Relaxed crystal structures

MoNi3 (Pmmn), relaxed in PBE:
{"group": "Pmmn", "origin": 2, "cell": {"a": 4.236, "b": 5.03, "c": 4.467}, "sites": [["Mo", "2a", 0.25, 0.25, 0.155], ["Ni", "2b", 0.25, 0.75, 0.1654], ["Ni", "4e", 0.25, -0.0013, 0.6603]]}

Ni2AlSi (I4/mmm), relaxed in PBE:
{"group": "I4/mmm", "cell": {"a": 4.043, "c": 5.646}, "sites": [["Ni", "4d", 0, 0.5, 0.25], ["Al", "2a", 0, 0, 0], ["Si", "2b", 0, 0, 0.5]]}

Ni3Sn (Pmmn), relaxed in PBE:
{"group": "Pmmn", "origin": 2, "cell": {"a": 4.275, "b": 5.339, "c": 4.559}, "sites": [["Sn", "2a", 0.25, 0.25, 0.1694], ["Ni", "2b", 0.25, 0.75, 0.1954], ["Ni", "4e", 0.25, 0.0022, 0.668]]}

MgNi2Si (Pmmn), relaxed in PBE:
{"group": "Pmmn", "origin": 2, "cell": {"a": 3.92, "b": 5.197, "c": 5.395}, "sites": [["Si", "2a", 0.25, 0.25, 0.3088], ["Mg", "2b", 0.25, 0.75, 0.11], ["Ni", "4e", 0.25, -0.0132, 0.6519]]}

Ni2BeAs (Pmmn), relaxed in PBE:
{"group": "Pmmn", "origin": 2, "cell": {"a": 4.065, "b": 5.23, "c": 4.177}, "sites": [["Be", "2a", 0.25, 0.25, 0.2172], ["As", "2b", 0.25, 0.75, 0.1992], ["Ni", "4e", 0.25, 0.0006, 0.7001]]}
